Relaxed structures: Pnma GeS(100) on C2/c CaAl4O7(100)

6 cells of GeS(100) on 2 of CaAl4O7(100), with [001] along [010]; the film is strained by +0.7% and +0.5% in the plane and −0.1% along its normal. The learned potential PET-MAD placed the film on the substrate, for up to three pairs of terminations. DFT then relaxed up to 6 Å on each side of the interface, with the rest of the substrate held and the rest of the film rigid, and the same atoms of each slab alone.

The interface (48 Al, 12 Ca, 60 Ge, 84 O and 60 S atoms), relaxed in r2SCAN+rVV10:
264
Lattice="0 8.8619 0 -10.882 0 0 0 0 57.6" pbc="T T F"
O -7.688 8.642 6.81
O -2.247 8.642 6.81
Ca -6.824 6.538 7.224
Ca -1.383 6.538 7.224
O -7.879 4.479 7.63
O -2.438 4.479 7.63
O -5.906 2.255 7.696
O -0.465 2.255 7.696
Al -6.664 0.773 7.882
Al -1.223 0.773 7.882
O -10.765 5.064 7.861
O -5.324 5.064 7.861
Al -8.996 8.493 8.072
Al -3.555 8.493 8.072
Al -6.433 3.763 8.283
Al -0.992 3.763 8.283
Al -9.177 5.212 8.488
Al -3.736 5.212 8.488
O -8.653 6.866 8.499
O -3.212 6.866 8.499
O -10.791 8.486 8.529
O -5.35 8.486 8.529
O -8.099 0.875 8.967
O -2.658 0.875 8.967
O -6.632 3.864 10.122
O -1.191 3.864 10.122
O -9.355 4.707 10.174
O -3.914 4.707 10.174
Al -10.776 8.076 10.418
Al -5.335 8.076 10.418
Al -8.05 0.796 10.704
Al -2.609 0.796 10.704
O -5.991 6.548 10.92
O -0.55 6.548 10.92
Al -5.476 4.893 11.028
Al -0.035 4.893 11.028
O -6.418 0.391 11.138
O -0.977 0.391 11.138
Al -8.144 3.845 11.101
Al -2.703 3.845 11.101
O -9.196 8.389 11.104
O -3.755 8.389 11.104
O -8.62 2.237 11.421
O -3.179 2.237 11.421
Ca -10.479 1.705 12.555
Ca -5.038 1.705 12.555
O -10.479 4.14 12.555
O -5.038 4.14 12.555
O -7.759 4.722 12.555
O -2.318 4.722 12.555
Ca -7.759 7.157 12.555
Ca -2.318 7.157 12.555
O -9.06 0.466 13.967
O -3.619 0.466 13.967
O -6.766 2.263 14.016
O -1.325 2.263 14.016
Al -7.277 3.909 14.033
Al -1.836 3.909 14.033
Al -9.998 4.953 14.033
Al -4.557 4.953 14.033
O -9.487 6.599 14.016
O -4.046 6.599 14.016
O -6.34 8.396 13.967
O -0.899 8.396 13.967
Al -7.446 0.766 14.561
Al -2.005 0.766 14.561
Al -10.167 8.095 14.561
Al -4.726 8.095 14.561
O -8.846 3.926 14.924
O -3.405 3.926 14.924
O -6.125 4.936 14.924
O -0.684 4.936 14.924
O -7.553 0.505 16.329
O -2.112 0.505 16.329
O -10.274 8.357 16.329
O -4.833 8.357 16.329
Al -8.953 3.664 16.692
Al -3.512 3.664 16.692
Al -6.232 5.197 16.692
Al -0.791 5.197 16.692
Al -9.122 0.522 17.221
Al -3.681 0.522 17.221
O -9.633 2.168 17.238
O -4.192 2.168 17.238
O -6.912 6.694 17.238
O -1.471 6.694 17.238
Al -6.401 8.34 17.221
Al -0.96 8.34 17.221
O -7.339 3.965 17.287
O -1.898 3.965 17.287
O -10.06 4.897 17.287
O -4.619 4.897 17.287
O -5.92 0.291 18.698
O -0.479 0.291 18.698
Ca -5.92 2.726 18.698
Ca -0.479 2.726 18.698
Ca -8.64 6.136 18.698
Ca -3.199 6.136 18.698
O -8.64 8.571 18.698
O -3.199 8.571 18.698
O -2.298 2.169 19.89
O -4.532 4.021 19.979
O -1.785 4.894 20.011
O -7.689 2.197 20.072
O -9.95 4.038 20.077
Al -8.206 0.534 20.195
Al -2.787 0.551 20.171
O -10.405 6.723 20.189
O -4.967 6.737 20.157
Al -5.477 8.395 20.235
Al -0.029 8.388 20.218
Al -2.905 3.633 20.509
O -7.254 4.978 20.649
Al -0.224 5.224 20.722
Al -8.443 3.57 20.759
Al -5.461 5.229 20.788
O -9.74 0.542 21.107
O -4.316 0.549 21.119
O -7.038 8.449 21.132
O -1.576 8.542 21.093
O -2.995 3.757 22.226
O -8.53 3.829 22.529
O -0.422 4.805 22.459
O -5.553 4.917 22.578
Al -7.32 5.09 22.577
Al -1.735 8.189 22.844
Al -9.943 0.701 22.946
O -2.44 6.614 22.938
Al -7.175 8.165 22.937
Al -4.478 0.735 22.964
Al -2.084 4.969 23.15
O -7.803 6.544 23.259
O -10.641 2.197 23.351
O -5.118 2.251 23.426
Al -10.123 3.795 23.378
Al -4.375 3.754 23.365
O -0.099 8.216 23.387
O -5.524 8.258 23.427
O -8.432 0.229 23.642
O -2.961 0.245 23.634
O -3.329 4.692 24.465
Ca -3.988 7.041 24.565
Ca -9.546 7.054 24.659
O -10.025 4.801 24.786
Ge -10.315 4.243 26.557
Ge -3.063 4.183 26.834
Ge -6.756 4.264 26.875
S -1.314 5.925 26.905
Ge -6.753 8.837 26.925
Ge -10.36 0.012 27
Ge -3.103 8.838 26.979
S -4.91 5.828 27.089
S -4.911 1.542 27.22
S -1.298 1.491 27.228
S -8.52 5.889 27.158
S -8.562 1.549 27.255
S -6.735 3.755 29.212
S -10.375 8.093 29.229
S -6.721 8.121 29.215
S -3.099 8.081 29.224
Ge -1.283 6.407 29.299
S -3.083 3.762 29.352
S -10.373 3.722 29.47
Ge -8.548 6.518 29.512
Ge -4.916 6.513 29.477
Ge -4.895 2.185 29.591
Ge -8.596 2.185 29.656
Ge -1.265 2.194 29.711
Ge -10.361 0.918 32.187
Ge -6.733 0.918 32.187
Ge -3.106 0.918 32.187
Ge -10.361 5.349 32.187
Ge -6.733 5.349 32.187
Ge -3.106 5.349 32.187
S -8.547 3.757 32.483
S -4.92 3.757 32.483
S -1.292 3.757 32.483
S -8.547 8.188 32.483
S -4.92 8.188 32.483
S -1.292 8.188 32.483
S -10.361 1.544 34.545
S -6.733 1.544 34.545
S -3.106 1.544 34.545
S -10.361 5.975 34.545
S -6.733 5.975 34.545
S -3.106 5.975 34.545
Ge -8.547 3.135 34.843
Ge -4.92 3.135 34.843
Ge -1.292 3.135 34.843
Ge -8.547 7.566 34.843
Ge -4.92 7.566 34.843
Ge -1.292 7.566 34.843
Ge -10.36 4.308 37.442
Ge -6.732 4.308 37.442
Ge -3.105 4.308 37.442
Ge -10.36 8.739 37.442
Ge -6.732 8.739 37.442
Ge -3.105 8.739 37.442
S -8.546 1.468 37.739
S -4.919 1.468 37.739
S -1.292 1.468 37.739
S -8.546 5.899 37.739
S -4.919 5.899 37.739
S -1.292 5.899 37.739
S -10.36 3.685 39.801
S -6.732 3.685 39.801
S -3.105 3.685 39.801
S -10.36 8.116 39.801
S -6.732 8.116 39.801
S -3.105 8.116 39.801
Ge -8.546 2.093 40.098
Ge -4.919 2.093 40.098
Ge -1.292 2.093 40.098
Ge -8.546 6.524 40.098
Ge -4.919 6.524 40.098
Ge -1.292 6.524 40.098
Ge -10.361 0.918 42.697
Ge -6.733 0.918 42.697
Ge -3.106 0.918 42.697
Ge -10.361 5.349 42.697
Ge -6.733 5.349 42.697
Ge -3.106 5.349 42.697
S -8.547 3.757 42.994
S -4.92 3.757 42.994
S -1.292 3.757 42.994
S -8.547 8.188 42.994
S -4.92 8.188 42.994
S -1.292 8.188 42.994
S -10.361 1.544 45.055
S -6.733 1.544 45.055
S -3.106 1.544 45.055
S -10.361 5.975 45.055
S -6.733 5.975 45.055
S -3.106 5.975 45.055
Ge -8.547 3.135 45.353
Ge -4.92 3.135 45.353
Ge -1.292 3.135 45.353
Ge -8.547 7.566 45.353
Ge -4.92 7.566 45.353
Ge -1.292 7.566 45.353
Ge -10.357 4.193 48.065
Ge -6.73 4.193 48.065
Ge -3.103 4.193 48.065
Ge -10.357 8.624 48.065
Ge -6.73 8.624 48.065
Ge -3.103 8.624 48.065
S -8.544 1.356 48.371
S -4.917 1.356 48.371
S -1.289 1.356 48.371
S -8.544 5.787 48.371
S -4.917 5.787 48.371
S -1.289 5.787 48.371
S -10.359 3.558 50.39
S -6.732 3.558 50.39
S -3.104 3.558 50.39
S -10.359 7.989 50.39
S -6.732 7.989 50.39
S -3.104 7.989 50.39
Ge -8.549 1.961 50.705
Ge -4.921 1.961 50.705
Ge -1.294 1.961 50.705
Ge -8.549 6.392 50.705
Ge -4.921 6.392 50.705
Ge -1.294 6.392 50.705

The strained slab of Pnma GeS(100) alone (60 Ge and 60 S atoms), relaxed in r2SCAN+rVV10:
120
Lattice="0 8.8619 0 -10.882 0 0 0 0 38.4" pbc="T T F"
Ge -10.374 4.19 7.309
Ge -6.748 4.19 7.308
Ge -3.121 4.19 7.309
Ge -10.374 8.621 7.308
Ge -6.746 8.621 7.31
Ge -3.12 8.62 7.308
S -8.56 1.353 7.594
S -4.933 1.354 7.592
S -1.307 1.352 7.594
S -8.561 5.784 7.594
S -4.935 5.785 7.594
S -1.307 5.783 7.595
S -10.374 3.582 9.639
S -6.747 3.582 9.637
S -3.121 3.583 9.639
S -10.374 8.011 9.637
S -6.747 8.014 9.639
S -3.121 8.012 9.637
Ge -8.561 1.986 9.931
Ge -4.934 1.986 9.93
Ge -1.307 1.987 9.931
Ge -8.56 6.417 9.932
Ge -4.934 6.417 9.932
Ge -1.307 6.417 9.932
Ge -10.376 0.917 12.613
Ge -6.748 0.917 12.613
Ge -3.121 0.917 12.613
Ge -10.376 5.348 12.613
Ge -6.748 5.348 12.613
Ge -3.121 5.348 12.613
S -8.562 3.756 12.909
S -4.935 3.756 12.909
S -1.307 3.756 12.909
S -8.562 8.187 12.909
S -4.935 8.187 12.909
S -1.307 8.187 12.909
S -10.376 1.543 14.971
S -6.748 1.543 14.971
S -3.121 1.543 14.971
S -10.376 5.974 14.971
S -6.748 5.974 14.971
S -3.121 5.974 14.971
Ge -8.562 3.135 15.268
Ge -4.935 3.135 15.268
Ge -1.307 3.135 15.268
Ge -8.562 7.565 15.268
Ge -4.935 7.565 15.268
Ge -1.307 7.565 15.268
Ge -10.375 4.307 17.867
Ge -6.747 4.307 17.867
Ge -3.12 4.307 17.867
Ge -10.375 8.738 17.867
Ge -6.747 8.738 17.867
Ge -3.12 8.738 17.867
S -8.561 1.468 18.165
S -4.934 1.468 18.165
S -1.306 1.468 18.165
S -8.561 5.899 18.165
S -4.934 5.899 18.165
S -1.306 5.899 18.165
S -10.375 3.684 20.227
S -6.747 3.684 20.227
S -3.12 3.684 20.227
S -10.375 8.115 20.227
S -6.747 8.115 20.227
S -3.12 8.115 20.227
Ge -8.561 2.092 20.523
Ge -4.934 2.092 20.523
Ge -1.306 2.092 20.523
Ge -8.561 6.523 20.523
Ge -4.934 6.523 20.523
Ge -1.306 6.523 20.523
Ge -10.376 0.917 23.123
Ge -6.748 0.917 23.123
Ge -3.121 0.917 23.123
Ge -10.376 5.348 23.123
Ge -6.748 5.348 23.123
Ge -3.121 5.348 23.123
S -8.562 3.756 23.419
S -4.935 3.756 23.419
S -1.307 3.756 23.419
S -8.562 8.187 23.419
S -4.935 8.187 23.419
S -1.307 8.187 23.419
S -10.376 1.543 25.481
S -6.748 1.543 25.481
S -3.121 1.543 25.481
S -10.376 5.974 25.481
S -6.748 5.974 25.481
S -3.121 5.974 25.481
Ge -8.562 3.135 25.779
Ge -4.935 3.135 25.779
Ge -1.307 3.135 25.779
Ge -8.562 7.565 25.779
Ge -4.935 7.565 25.779
Ge -1.307 7.565 25.779
Ge -10.372 4.192 28.49
Ge -6.745 4.192 28.49
Ge -3.117 4.192 28.49
Ge -10.372 8.623 28.49
Ge -6.745 8.623 28.49
Ge -3.117 8.623 28.49
S -8.559 1.355 28.797
S -4.931 1.355 28.797
S -1.304 1.355 28.797
S -8.559 5.786 28.797
S -4.931 5.786 28.797
S -1.304 5.786 28.797
S -10.374 3.558 30.816
S -6.747 3.558 30.816
S -3.119 3.558 30.816
S -10.374 7.988 30.816
S -6.747 7.988 30.816
S -3.119 7.988 30.816
Ge -8.563 1.961 31.13
Ge -4.936 1.961 31.13
Ge -1.309 1.961 31.13
Ge -8.563 6.392 31.13
Ge -4.936 6.392 31.13
Ge -1.309 6.392 31.13
